Relaxed structures from a DFT study of a free-standing (111) film of 3 cation layers cut from polar orthorhombic (Pca21) ZrO2; polar axis c, bare

They can include metastable forms, forms that only their symmetry keeps from distorting, and reference structures, such as a clean host or a free molecule. Many lattices were held, and may come from another functional. Learned potentials proposed many of the starting structures, and made any amorphous part.

A film (24 O and 12 Zr atoms), relaxed in r2SCAN+rVV10:
36
Lattice="7.1749 0 0 3.5716 6.3778 0 0 0 22" pbc="T T F"
O 4.611 6.307 7.021
O 3.52 2.331 7.137
O 8.752 5.775 7.11
O 6.952 2.514 7.54
Zr 5.14 1.383 7.938
Zr 1.768 1.561 7.915
Zr 3.45 4.996 8.046
Zr 7.273 4.572 8.129
O 3.356 0.21 8.685
O 9.026 3.671 8.69
O 5.25 4.281 8.698
O 6.537 0.194 9.164
O 4.687 1.984 9.878
O 1.604 1.448 9.995
O 7.259 4.583 10.243
O 3.415 4.499 10.714
Zr 3.494 0.431 10.802
Zr 5.395 3.669 10.832
Zr 8.879 3.37 10.986
Zr 7.233 0.303 11.139
O 6.965 2.316 11.581
O 5.453 5.752 11.648
O 5.23 0.02 11.772
O 2.968 2.049 12.048
O 5.093 3.492 12.864
O 8.347 4.032 12.858
O 7.257 0.276 13.277
Zr 8.957 5.81 13.811
O 3.366 0.086 13.863
Zr 7.049 2.529 13.898
Zr 5.236 5.252 13.894
Zr 3.456 2.299 14.023
O 5.325 1.454 14.577
O 3.328 4.457 14.577
O 1.619 2.037 14.743
O 6.451 4.082 14.979

A film (24 O and 12 Zr atoms), relaxed in r2SCAN+rVV10:
36
Lattice="7.1749 0 0 3.5716 6.3778 0 0 0 22.1" pbc="T T F"
O 8.845 5.242 7.002
O 4.73 6.22 7.195
O 3.512 2.491 7.261
O 7.094 2.486 7.596
Zr 1.824 1.535 8.006
Zr 3.377 4.954 8.006
Zr 5.171 1.817 8.239
Zr 7.367 4.537 8.209
O 3.549 0.258 8.678
O 5.282 3.979 8.701
O 9.043 3.621 8.968
O 6.398 0.186 9.174
O 1.611 1.322 10.057
O 4.595 2.045 10.142
O 7.226 4.645 10.342
Zr 3.489 0.391 10.858
O 3.422 4.531 10.881
Zr 5.41 3.738 11.004
Zr 8.872 3.328 11.109
Zr 7.19 0.273 11.197
O 6.964 2.324 11.601
O 5.452 5.759 11.792
O 5.201 0.048 11.887
O 2.887 2.016 12.183
O 5.089 3.464 12.989
O 8.281 4.053 12.955
O 7.242 0.297 13.35
Zr 8.948 5.82 13.91
O 3.342 0.088 14.034
Zr 7.032 2.532 14.012
Zr 5.212 5.255 14.011
Zr 3.432 2.267 14.138
O 5.319 1.443 14.691
O 3.303 4.472 14.66
O 1.595 2.057 14.874
O 6.407 4.068 15.098

A film (24 O and 12 Zr atoms), relaxed in r2SCAN+rVV10:
36
Lattice="7.1749 0 0 3.5716 6.3778 0 0 0 22.1" pbc="T T F"
O 4.564 6.122 6.978
O 3.833 2.751 7.217
O 8.72 5.708 7.303
O 6.822 2.531 7.632
Zr 3.475 4.684 7.924
Zr 5.024 1.378 8.038
Zr 1.25 1.288 8.214
Zr 7.245 4.571 8.274
O 3.246 0.286 8.715
O 8.954 3.52 8.792
O 5.219 4.418 8.96
O 6.806 0.27 9.122
O 4.704 1.955 9.976
O 1.592 1.409 10.252
O 7.283 4.646 10.365
Zr 3.453 0.446 10.907
O 3.35 4.515 10.906
Zr 5.373 3.684 10.983
Zr 8.85 3.366 11.131
Zr 7.199 0.267 11.26
O 6.913 2.334 11.674
O 5.442 5.733 11.8
O 5.196 0.051 11.889
O 2.992 2.065 12.185
O 5.074 3.5 13.018
O 8.297 4.045 12.985
O 7.238 0.295 13.387
Zr 8.935 5.826 13.931
O 3.345 0.098 14.018
Zr 7.018 2.545 14.028
Zr 5.213 5.267 14.034
Zr 3.442 2.304 14.163
O 5.31 1.455 14.714
O 3.293 4.481 14.7
O 1.594 2.052 14.864
O 6.42 4.088 15.122
